Relaxed structures from a DFT study of Mo at the Σ7 (0001) twist grain boundary in hcp Ru

They can include metastable forms and reference structures, such as a clean host or a free molecule. Learned potentials proposed many of the starting structures, and made any amorphous part.

A periodic cell (MoRu251), relaxed in r2SCAN with the first 42 atoms held:
252
Lattice="12.3917 0 0 -6.1959 10.7316 0 0 0 25.8435" pbc="T T T"
Ru 8.261 0 1.094
Ru 2.065 3.577 1.094
Ru -4.131 7.154 1.094
Ru 5.596 0.525 1.155
Ru 2.943 1.006 1.155
Ru 0.365 1.547 1.186
Ru 10.049 2.046 1.155
Ru 7.354 2.487 1.186
Ru 4.674 3.119 1.186
Ru -0.6 4.102 1.155
Ru 9.139 4.584 1.155
Ru 6.561 5.124 1.186
Ru 3.853 5.623 1.155
Ru 1.158 6.065 1.186
Ru -1.523 6.697 1.186
Ru 5.596 7.679 1.155
Ru 2.943 8.161 1.155
Ru 0.365 8.702 1.186
Ru -2.343 9.2 1.155
Ru -5.039 9.642 1.186
Ru 4.674 10.274 1.186
Ru 4.131 0 24.749
Ru 6.796 0.525 24.688
Ru 9.449 1.006 24.688
Ru -0.365 1.547 24.658
Ru 2.343 2.046 24.688
Ru 5.038 2.487 24.658
Ru 7.718 3.119 24.658
Ru -2.065 3.577 24.749
Ru 0.6 4.102 24.688
Ru 3.253 4.584 24.688
Ru 5.831 5.124 24.658
Ru 8.539 5.623 24.688
Ru -1.158 6.065 24.658
Ru 1.522 6.697 24.658
Ru 4.131 7.154 24.749
Ru 6.796 7.679 24.688
Ru -2.943 8.161 24.688
Ru -0.365 8.702 24.658
Ru 2.343 9.2 24.688
Ru 5.038 9.642 24.658
Ru -4.674 10.274 24.658
Ru 4.129 0.001 3.298
Ru 1.483 0.494 3.253
Ru 11.219 1.04 3.254
Ru 8.563 1.527 3.255
Ru 5.879 2.045 3.257
Ru 3.235 2.552 3.257
Ru 0.589 3.076 3.254
Ru 10.325 3.578 3.298
Ru 7.68 4.072 3.254
Ru 5.023 4.616 3.257
Ru 2.367 5.104 3.256
Ru -0.317 5.621 3.255
Ru -2.961 6.129 3.256
Ru 6.786 6.654 3.254
Ru 4.128 7.156 3.297
Ru 1.484 7.649 3.254
Ru -1.173 8.194 3.255
Ru -3.83 8.681 3.256
Ru 5.879 9.198 3.254
Ru 3.234 9.706 3.255
Ru 0.59 10.23 3.254
Ru 8.259 0 5.362
Ru 5.601 0.507 5.375
Ru 2.953 1.019 5.375
Ru 0.299 1.534 5.39
Ru 10.029 2.046 5.38
Ru 7.373 2.554 5.387
Ru 4.714 3.072 5.405
Ru 2.063 3.581 5.36
Ru -0.594 4.087 5.38
Ru 9.146 4.6 5.38
Ru 6.5 5.11 5.388
Ru 3.827 5.624 5.374
Ru 1.175 6.127 5.391
Ru -1.481 6.649 5.392
Ru -4.132 7.156 5.364
Ru 5.603 7.663 5.378
Ru 2.95 8.179 5.379
Ru 0.3 8.687 5.391
Ru -2.365 9.2 5.38
Ru -5.022 9.702 5.391
Ru 4.715 10.226 5.391
Ru 1.472 0.506 7.529
Ru 11.212 1.028 7.529
Ru 8.553 1.531 7.542
Ru 5.895 2.038 7.525
Ru 3.231 2.552 7.537
Ru 0.583 3.07 7.54
Ru 7.667 4.082 7.532
Ru 5.013 4.613 7.529
Ru 2.359 5.107 7.543
Ru -0.308 5.622 7.53
Ru -2.958 6.132 7.541
Ru 6.783 6.647 7.542
Ru 1.476 7.659 7.529
Ru -1.182 8.182 7.529
Ru -3.839 8.688 7.541
Ru 5.887 9.196 7.528
Ru 3.236 9.713 7.54
Ru 0.585 10.222 7.541
Ru 4.127 0.003 7.558
Ru 10.32 3.577 7.558
Ru 4.126 7.157 7.558
Ru 2.051 3.584 9.625
Ru -4.13 7.16 9.622
Ru 2.06 10.729 9.623
Ru 5.6 0.49 9.669
Ru 2.951 1.013 9.664
Ru 0.306 1.535 9.667
Ru 10.023 2.048 9.665
Ru 7.37 2.541 9.67
Mo 4.712 3.086 9.693
Ru -0.602 4.082 9.666
Ru 9.152 4.603 9.666
Ru 6.518 5.116 9.672
Ru 3.812 5.636 9.668
Ru 1.166 6.116 9.666
Ru -1.491 6.66 9.667
Ru 5.601 7.658 9.666
Ru 2.955 8.187 9.666
Ru 0.311 8.682 9.667
Ru -2.374 9.203 9.664
Ru -5.035 9.69 9.666
Ru 4.705 10.238 9.667
Ru 1.511 0.456 11.736
Ru 11.228 1.091 11.738
Ru 7.709 4.033 11.739
Ru -0.373 5.61 11.739
Ru 1.52 7.612 11.737
Ru -1.164 8.241 11.736
Ru 5.821 9.185 11.739
Ru 4.121 0.008 11.828
Ru 8.535 1.529 11.767
Ru 5.819 2.022 11.757
Ru 3.229 2.555 11.772
Ru 0.59 3.056 11.766
Ru 10.32 3.578 11.829
Ru 5.038 4.695 11.754
Ru 2.337 5.105 11.769
Ru -2.947 6.149 11.768
Ru 6.796 6.637 11.768
Ru 4.128 7.162 11.829
Ru -3.86 8.69 11.769
Ru 3.247 9.732 11.77
Ru 0.6 10.198 11.769
Ru 8.263 0.003 14.019
Ru 2.065 3.578 14.028
Ru -4.124 7.156 14.018
Ru 10.876 0.457 14.11
Ru 1.165 1.089 14.111
Ru 3.866 1.526 14.087
Ru 6.58 2.033 14.121
Ru 9.143 2.57 14.081
Ru -0.596 3.049 14.081
Ru 4.673 4.019 14.106
Ru 7.357 4.665 14.11
Ru -2.338 5.108 14.077
Ru 0.372 5.606 14.109
Ru 2.95 6.144 14.078
Ru 5.601 6.633 14.082
Ru -1.514 7.613 14.111
Ru 1.163 8.242 14.109
Ru 3.858 8.685 14.079
Ru 6.568 9.183 14.108
Ru -3.247 9.722 14.079
Ru -0.595 10.205 14.082
Ru 6.792 0.498 16.183
Ru 9.438 1.025 16.18
Ru -0.309 1.532 16.179
Ru 2.376 2.05 16.18
Ru 5.032 2.538 16.186
Ru 7.687 3.084 16.181
Ru -2.059 3.577 16.222
Ru 0.595 4.078 16.181
Ru 3.244 4.602 16.178
Ru 5.885 5.11 16.177
Ru 8.57 5.627 16.18
Ru -1.165 6.115 16.178
Ru 1.492 6.659 16.178
Ru 4.135 7.154 16.221
Ru 6.793 7.655 16.18
Ru -2.954 8.179 16.18
Ru -0.308 8.688 16.18
Ru 2.375 9.204 16.18
Ru 5.031 9.692 16.178
Ru -4.704 10.236 16.178
Ru -2.059 10.73 16.224
Ru 10.917 0.504 18.316
Ru 1.181 1.026 18.315
Ru 3.838 1.529 18.306
Ru 6.502 2.042 18.317
Ru 9.154 2.553 18.304
Ru -0.587 3.067 18.305
Ru 2.069 3.577 18.288
Ru 4.721 4.082 18.317
Ru 7.377 4.605 18.316
Ru -2.358 5.107 18.305
Ru 0.305 5.62 18.316
Ru 2.957 6.13 18.304
Ru 5.608 6.644 18.305
Ru -4.127 7.153 18.287
Ru -1.475 7.658 18.315
Ru 1.181 8.181 18.316
Ru 3.838 8.684 18.304
Ru 6.501 9.197 18.314
Ru -3.239 9.708 18.304
Ru -0.588 10.221 18.306
Ru 2.07 10.73 18.288
Ru 4.133 -0.001 20.481
Ru 6.79 0.508 20.464
Ru 9.442 1.022 20.465
Ru -0.299 1.533 20.453
Ru 2.364 2.046 20.464
Ru 5.022 2.549 20.454
Ru 7.678 3.072 20.452
Ru -2.063 3.577 20.481
Ru 0.594 4.086 20.463
Ru 3.246 4.599 20.465
Ru 5.897 5.11 20.453
Ru 8.561 5.623 20.464
Ru -1.174 6.126 20.453
Ru 1.482 6.648 20.453
Ru 4.133 7.154 20.48
Ru 6.79 7.663 20.463
Ru -2.95 8.177 20.464
Ru -0.299 8.687 20.453
Ru 2.365 9.2 20.464
Ru 5.022 9.703 20.453
Ru -4.714 10.226 20.453
Ru 8.262 -0.001 22.547
Ru 2.066 3.576 22.547
Ru -4.13 7.154 22.547
Ru 10.907 0.494 22.59
Ru 1.171 1.038 22.59
Ru 3.828 1.526 22.588
Ru 6.511 2.043 22.59
Ru 9.156 2.55 22.588
Ru -0.591 3.075 22.588
Ru 4.711 4.071 22.589
Ru 7.367 4.616 22.59
Ru -2.368 5.103 22.588
Ru 0.315 5.62 22.589
Ru 2.96 6.128 22.588
Ru 5.605 6.652 22.588
Ru -1.485 7.648 22.59
Ru 1.171 8.193 22.59
Ru 3.828 8.68 22.588
Ru 6.511 9.197 22.59
Ru -3.236 9.705 22.588
Ru -0.591 10.23 22.588

A periodic cell (MoRu251), relaxed in r2SCAN with the first 42 atoms held:
252
Lattice="12.3917 0 0 -6.1959 10.7316 0 0 0 25.8435" pbc="T T T"
Ru 8.261 0 1.094
Ru 2.065 3.577 1.094
Ru -4.131 7.154 1.094
Ru 5.596 0.525 1.155
Ru 2.943 1.006 1.155
Ru 0.365 1.547 1.186
Ru 10.049 2.046 1.155
Ru 7.354 2.487 1.186
Ru 4.674 3.119 1.186
Ru -0.6 4.102 1.155
Ru 9.139 4.584 1.155
Ru 6.561 5.124 1.186
Ru 3.853 5.623 1.155
Ru 1.158 6.065 1.186
Ru -1.523 6.697 1.186
Ru 5.596 7.679 1.155
Ru 2.943 8.161 1.155
Ru 0.365 8.702 1.186
Ru -2.343 9.2 1.155
Ru -5.039 9.642 1.186
Ru 4.674 10.274 1.186
Ru 4.131 0 24.749
Ru 6.796 0.525 24.688
Ru 9.449 1.006 24.688
Ru -0.365 1.547 24.658
Ru 2.343 2.046 24.688
Ru 5.038 2.487 24.658
Ru 7.718 3.119 24.658
Ru -2.065 3.577 24.749
Ru 0.6 4.102 24.688
Ru 3.253 4.584 24.688
Ru 5.831 5.124 24.658
Ru 8.539 5.623 24.688
Ru -1.158 6.065 24.658
Ru 1.522 6.697 24.658
Ru 4.131 7.154 24.749
Ru 6.796 7.679 24.688
Ru -2.943 8.161 24.688
Ru -0.365 8.702 24.658
Ru 2.343 9.2 24.688
Ru 5.038 9.642 24.658
Ru -4.674 10.274 24.658
Ru 1.486 0.495 3.254
Ru 11.219 1.04 3.253
Ru 8.563 1.527 3.256
Ru 5.881 2.043 3.253
Ru 3.235 2.553 3.258
Ru 0.592 3.076 3.258
Ru 10.324 3.578 3.296
Ru 7.681 4.072 3.254
Ru 5.024 4.617 3.254
Ru 2.366 5.103 3.258
Ru -0.315 5.621 3.254
Ru -2.961 6.129 3.256
Ru 6.787 6.654 3.256
Ru 4.131 7.156 3.296
Ru 1.486 7.65 3.253
Ru -1.172 8.194 3.254
Ru -3.829 8.681 3.256
Ru 5.88 9.198 3.254
Ru 3.236 9.706 3.255
Ru 0.59 10.23 3.256
Ru -2.065 10.73 3.296
Ru 8.261 0 5.363
Ru 5.604 0.508 5.378
Ru 2.949 1.019 5.373
Ru 0.305 1.527 5.385
Ru 10.03 2.047 5.378
Ru 7.375 2.549 5.391
Ru 4.72 3.077 5.385
Ru 2.065 3.577 5.38
Ru -0.592 4.09 5.373
Ru 9.147 4.6 5.38
Ru 6.497 5.11 5.392
Ru 3.838 5.621 5.373
Ru 1.17 6.126 5.385
Ru -1.479 6.648 5.391
Ru -4.131 7.154 5.364
Ru 5.606 7.664 5.38
Ru 2.953 8.176 5.378
Ru 0.301 8.689 5.391
Ru -2.362 9.199 5.38
Ru -5.018 9.704 5.391
Ru 4.716 10.225 5.391
Ru 1.479 0.508 7.533
Ru 11.212 1.028 7.528
Ru 8.56 1.531 7.539
Ru 5.893 2.043 7.528
Ru 3.249 2.547 7.539
Ru 0.579 3.064 7.539
Ru 7.671 4.082 7.529
Ru 5.013 4.605 7.533
Ru 2.362 5.119 7.539
Ru -0.302 5.618 7.533
Ru -2.956 6.132 7.542
Ru 6.785 6.646 7.542
Ru 1.478 7.66 7.528
Ru -1.177 8.181 7.529
Ru -3.835 8.684 7.542
Ru 5.893 9.2 7.529
Ru 3.239 9.706 7.539
Ru 0.587 10.227 7.539
Ru 10.323 3.578 7.557
Ru 4.131 7.155 7.557
Ru -2.067 10.729 7.557
Ru 8.26 -0.001 9.622
Mo 2.064 3.577 9.636
Ru 8.26 7.154 9.624
Ru 5.605 0.499 9.665
Ru 2.957 1.015 9.67
Ru 0.311 1.517 9.669
Ru 10.02 2.05 9.665
Ru 7.371 2.534 9.665
Ru 4.724 3.088 9.668
Ru -0.601 4.085 9.67
Ru 9.149 4.603 9.667
Ru 6.51 5.111 9.668
Ru 3.836 5.63 9.669
Ru 1.157 6.124 9.668
Ru -1.488 6.659 9.668
Ru 5.607 7.66 9.667
Ru 2.96 8.182 9.665
Ru 0.313 8.693 9.666
Ru -2.367 9.199 9.666
Ru -5.026 9.69 9.667
Ru 4.704 10.233 9.666
Ru 1.524 0.458 11.741
Ru 11.225 1.084 11.734
Ru 5.837 2.027 11.735
Ru 7.714 4.031 11.738
Ru 5.033 4.668 11.741
Ru -0.367 5.604 11.742
Ru 1.519 7.619 11.734
Ru -1.156 8.242 11.737
Ru 5.827 9.188 11.739
Ru 8.539 1.532 11.769
Ru 3.258 2.574 11.777
Ru 0.598 3.044 11.778
Ru 10.32 3.576 11.828
Ru 2.334 5.113 11.778
Ru -2.946 6.147 11.769
Ru 6.795 6.63 11.769
Ru 4.131 7.159 11.828
Ru -3.855 8.684 11.77
Ru 3.251 9.722 11.768
Ru 0.597 10.207 11.768
Ru -2.063 10.727 11.828
Ru 8.262 0 14.019
Ru 2.066 3.578 14.003
Ru -4.13 7.154 14.017
Ru 10.873 0.461 14.111
Ru 1.157 1.094 14.11
Ru 3.857 1.523 14.091
Ru 6.559 2.029 14.111
Ru 9.14 2.57 14.081
Ru -0.607 3.054 14.092
Ru 4.673 4.032 14.111
Ru 7.353 4.667 14.109
Ru -2.342 5.109 14.08
Ru 0.371 5.606 14.11
Ru 2.95 6.153 14.091
Ru 5.598 6.629 14.081
Ru -1.52 7.611 14.109
Ru 1.16 8.241 14.111
Ru 3.855 8.686 14.08
Ru 6.564 9.185 14.108
Ru -3.252 9.723 14.081
Ru -0.599 10.205 14.081
Ru 4.132 0 16.22
Ru 6.789 0.501 16.181
Ru 9.434 1.026 16.18
Ru -0.313 1.534 16.181
Ru 2.369 2.052 16.183
Ru 5.026 2.538 16.181
Ru 7.683 3.083 16.178
Ru -2.064 3.578 16.22
Ru 0.595 4.079 16.183
Ru 3.237 4.601 16.183
Ru 5.883 5.111 16.18
Ru 8.565 5.628 16.18
Ru -1.169 6.116 16.18
Ru 1.487 6.66 16.181
Ru 4.133 7.155 16.22
Ru 6.789 7.656 16.18
Ru -2.957 8.18 16.18
Ru -0.313 8.688 16.178
Ru 2.37 9.205 16.18
Ru 5.027 9.693 16.178
Ru -4.709 10.237 16.18
Ru 8.262 0 18.289
Ru 10.913 0.505 18.315
Ru 1.178 1.027 18.316
Ru 3.834 1.53 18.306
Ru 6.498 2.043 18.315
Ru 9.149 2.554 18.304
Ru -0.591 3.068 18.306
Ru 2.066 3.577 18.288
Ru 4.718 4.083 18.316
Ru 7.374 4.604 18.316
Ru -2.361 5.108 18.304
Ru 0.301 5.621 18.316
Ru 2.954 6.132 18.306
Ru 5.606 6.645 18.304
Ru -4.13 7.154 18.287
Ru -1.478 7.66 18.316
Ru 1.178 8.182 18.315
Ru 3.835 8.685 18.305
Ru 6.498 9.198 18.316
Ru -3.243 9.708 18.304
Ru -0.591 10.222 18.305
Ru 4.131 0 20.48
Ru 6.788 0.509 20.464
Ru 9.439 1.023 20.465
Ru -0.301 1.533 20.452
Ru 2.362 2.046 20.464
Ru 5.02 2.55 20.453
Ru 7.675 3.072 20.453
Ru -2.065 3.577 20.481
Ru 0.592 4.086 20.464
Ru 3.244 4.6 20.464
Ru 5.895 5.11 20.454
Ru 8.558 5.623 20.464
Ru -1.176 6.127 20.454
Ru 1.48 6.649 20.452
Ru 4.131 7.154 20.481
Ru 6.788 7.663 20.464
Ru -2.952 8.177 20.465
Ru -0.301 8.688 20.453
Ru 2.363 9.2 20.464
Ru 5.02 9.704 20.453
Ru -4.716 10.226 20.454
Ru 8.261 -0.001 22.547
Ru 2.065 3.577 22.546
Ru -4.131 7.154 22.547
Ru 10.906 0.494 22.59
Ru 1.17 1.039 22.59
Ru 3.827 1.526 22.589
Ru 6.51 2.043 22.589
Ru 9.155 2.551 22.588
Ru -0.592 3.075 22.589
Ru 4.71 4.071 22.59
Ru 7.367 4.616 22.59
Ru -2.369 5.103 22.588
Ru 0.314 5.62 22.59
Ru 2.959 6.128 22.589
Ru 5.604 6.653 22.588
Ru -1.486 7.649 22.59
Ru 1.171 8.193 22.59
Ru 3.827 8.681 22.588
Ru 6.51 9.197 22.59
Ru -3.237 9.705 22.589
Ru -0.592 10.23 22.588

A periodic cell (MoRu251), relaxed in r2SCAN with the first 42 atoms held:
252
Lattice="12.3917 0 0 -6.1959 10.7316 0 0 0 25.8435" pbc="T T T"
Ru 8.261 0 1.094
Ru 2.065 3.577 1.094
Ru -4.131 7.154 1.094
Ru 5.596 0.525 1.155
Ru 2.943 1.006 1.155
Ru 0.365 1.547 1.186
Ru 10.049 2.046 1.155
Ru 7.354 2.487 1.186
Ru 4.674 3.119 1.186
Ru -0.6 4.102 1.155
Ru 9.139 4.584 1.155
Ru 6.561 5.124 1.186
Ru 3.853 5.623 1.155
Ru 1.158 6.065 1.186
Ru -1.523 6.697 1.186
Ru 5.596 7.679 1.155
Ru 2.943 8.161 1.155
Ru 0.365 8.702 1.186
Ru -2.343 9.2 1.155
Ru -5.039 9.642 1.186
Ru 4.674 10.274 1.186
Ru 4.131 0 24.749
Ru 6.796 0.525 24.688
Ru 9.449 1.006 24.688
Ru -0.365 1.547 24.658
Ru 2.343 2.046 24.688
Ru 5.038 2.487 24.658
Ru 7.718 3.119 24.658
Ru -2.065 3.577 24.749
Ru 0.6 4.102 24.688
Ru 3.253 4.584 24.688
Ru 5.831 5.124 24.658
Ru 8.539 5.623 24.688
Ru -1.158 6.065 24.658
Ru 1.522 6.697 24.658
Ru 4.131 7.154 24.749
Ru 6.796 7.679 24.688
Ru -2.943 8.161 24.688
Ru -0.365 8.702 24.658
Ru 2.343 9.2 24.688
Ru 5.038 9.642 24.658
Ru -4.674 10.274 24.658
Ru 4.13 0.001 3.298
Ru 1.485 0.495 3.254
Ru 11.221 1.04 3.255
Ru 8.563 1.528 3.256
Ru 5.881 2.044 3.254
Ru 3.236 2.552 3.256
Ru 0.59 3.076 3.256
Ru -2.066 3.578 3.303
Ru 7.681 4.071 3.255
Ru 5.024 4.617 3.254
Ru 2.367 5.104 3.255
Ru -0.316 5.622 3.255
Ru -2.96 6.129 3.256
Ru 6.787 6.653 3.255
Ru 4.13 7.155 3.298
Ru 1.485 7.649 3.254
Ru -1.172 8.194 3.254
Ru -3.829 8.682 3.256
Ru 5.88 9.198 3.254
Ru 3.235 9.706 3.255
Ru 0.59 10.231 3.256
Ru 8.26 -0.001 5.363
Ru 5.604 0.509 5.38
Ru 2.953 1.022 5.38
Ru 0.301 1.534 5.393
Ru 10.03 2.046 5.38
Ru 7.373 2.549 5.393
Ru 4.717 3.072 5.391
Ru 2.066 3.577 5.363
Ru -0.591 4.087 5.381
Ru 9.148 4.599 5.381
Ru 6.497 5.111 5.39
Ru 3.833 5.623 5.378
Ru 1.177 6.127 5.39
Ru -1.48 6.649 5.392
Ru -4.131 7.156 5.363
Ru 5.605 7.663 5.378
Ru 2.952 8.178 5.378
Ru 0.302 8.688 5.391
Ru -2.362 9.201 5.38
Ru -5.019 9.704 5.391
Ru 4.717 10.226 5.39
Ru 1.476 0.507 7.531
Ru 11.218 1.028 7.524
Ru 8.553 1.533 7.535
Ru 5.893 2.045 7.531
Ru 3.243 2.555 7.541
Ru 0.589 3.065 7.535
Ru 7.67 4.079 7.524
Ru 5.016 4.606 7.528
Ru 2.36 5.109 7.539
Ru -0.306 5.627 7.523
Ru -2.952 6.134 7.534
Ru 6.785 6.646 7.538
Ru 1.478 7.661 7.528
Ru -1.179 8.182 7.531
Ru -3.836 8.688 7.541
Ru 5.893 9.198 7.528
Ru 3.242 9.71 7.538
Ru 0.588 10.222 7.541
Ru 4.129 0.001 7.559
Ru 10.325 3.578 7.565
Ru 4.129 7.155 7.554
Ru 8.26 0.001 9.619
Ru 2.064 3.578 9.619
Ru -4.132 7.154 9.618
Ru 5.602 0.502 9.666
Ru 2.959 1.025 9.666
Ru 0.311 1.535 9.674
Ru 10.023 2.045 9.664
Ru 7.367 2.539 9.674
Ru 4.709 3.085 9.665
Ru -0.588 4.082 9.664
Ru 9.149 4.606 9.664
Ru 6.507 5.111 9.666
Ru 3.823 5.628 9.66
Ru 1.17 6.117 9.665
Ru -1.487 6.658 9.674
Ru 5.604 7.653 9.661
Ru 2.961 8.183 9.661
Ru 0.314 8.687 9.665
Ru -2.369 9.206 9.665
Ru -5.028 9.692 9.665
Ru 4.71 10.236 9.665
Ru 1.523 0.45 11.737
Ru 11.246 1.086 11.748
Ru 5.821 2.032 11.738
Ru 7.705 4.024 11.748
Ru 5.025 4.67 11.733
Ru -0.371 5.624 11.749
Ru 1.528 7.621 11.733
Ru -1.156 8.251 11.736
Ru 5.831 9.175 11.734
Ru 4.129 0.001 11.831
Ru 8.526 1.526 11.769
Ru 3.257 2.57 11.764
Ru 0.608 3.048 11.769
Mo -2.067 3.578 11.841
Ru 2.344 5.11 11.765
Ru -2.945 6.16 11.768
Ru 6.792 6.633 11.764
Ru 4.129 7.155 11.824
Ru -3.857 8.692 11.765
Ru 3.25 9.722 11.764
Ru 0.595 10.202 11.764
Ru 8.263 0 14.015
Ru 2.066 3.577 14.015
Ru -4.129 7.154 14.015
Ru 10.869 0.453 14.116
Ru 1.156 1.092 14.106
Ru 3.852 1.532 14.079
Ru 6.568 2.029 14.106
Ru 9.134 2.561 14.09
Ru -0.589 3.048 14.09
Ru 4.68 4.036 14.11
Ru 7.352 4.67 14.116
Ru -2.345 5.118 14.09
Ru 0.372 5.605 14.115
Ru 2.944 6.145 14.077
Ru 5.598 6.628 14.077
Ru -1.522 7.607 14.106
Ru 1.158 8.238 14.11
Ru 3.854 8.687 14.076
Ru 6.559 9.186 14.11
Ru -3.25 9.72 14.079
Ru -0.596 10.207 14.079
Ru 4.132 0 16.219
Ru 6.79 0.502 16.18
Ru 9.435 1.021 16.187
Ru -0.313 1.528 16.185
Ru 2.369 2.05 16.179
Ru 5.027 2.537 16.177
Ru 7.679 3.085 16.184
Ru -2.063 3.577 16.215
Ru 0.596 4.081 16.188
Ru 3.24 4.602 16.18
Ru 5.883 5.112 16.178
Ru 8.562 5.628 16.188
Ru -1.165 6.117 16.184
Ru 1.489 6.659 16.178
Ru 4.132 7.154 16.22
Ru 6.789 7.657 16.18
Ru -2.957 8.179 16.179
Ru -0.313 8.688 16.178
Ru 2.369 9.203 16.18
Ru 5.025 9.691 16.178
Ru -4.708 10.237 16.177
Ru 10.913 0.505 18.316
Ru 1.179 1.026 18.317
Ru 3.835 1.53 18.304
Ru 6.497 2.042 18.317
Ru 9.15 2.554 18.304
Ru -0.591 3.067 18.305
Ru 2.068 3.576 18.289
Ru 4.717 4.082 18.315
Ru 7.374 4.604 18.316
Ru -2.361 5.107 18.305
Ru 0.302 5.62 18.316
Ru 2.955 6.131 18.304
Ru 5.605 6.645 18.305
Ru -4.13 7.156 18.289
Ru -1.478 7.66 18.317
Ru 1.178 8.181 18.315
Ru 3.834 8.684 18.304
Ru 6.498 9.197 18.315
Ru -3.242 9.708 18.304
Ru -0.591 10.222 18.304
Ru 2.065 10.729 18.289
Ru 4.131 0 20.481
Ru 6.787 0.509 20.464
Ru 9.44 1.022 20.465
Ru -0.301 1.532 20.453
Ru 2.363 2.045 20.464
Ru 5.019 2.549 20.453
Ru 7.675 3.072 20.453
Ru -2.065 3.577 20.479
Ru 0.592 4.086 20.464
Ru 3.244 4.6 20.465
Ru 5.895 5.11 20.452
Ru 8.558 5.623 20.464
Ru -1.176 6.127 20.454
Ru 1.48 6.649 20.452
Ru 4.131 7.154 20.481
Ru 6.788 7.663 20.464
Ru -2.952 8.177 20.465
Ru -0.301 8.688 20.453
Ru 2.363 9.2 20.464
Ru 5.019 9.703 20.452
Ru -4.716 10.226 20.453
Ru 8.261 0 22.547
Ru 2.065 3.576 22.547
Ru -4.131 7.154 22.547
Ru 10.906 0.494 22.59
Ru 1.171 1.038 22.59
Ru 3.827 1.526 22.588
Ru 6.51 2.043 22.589
Ru 9.155 2.551 22.588
Ru -0.592 3.075 22.588
Ru 4.71 4.071 22.59
Ru 7.366 4.616 22.59
Ru -2.369 5.103 22.588
Ru 0.314 5.62 22.59
Ru 2.959 6.128 22.589
Ru 5.604 6.653 22.588
Ru -1.486 7.648 22.589
Ru 1.17 8.193 22.59
Ru 3.827 8.68 22.588
Ru 6.51 9.197 22.59
Ru -3.237 9.705 22.589
Ru -0.592 10.23 22.588
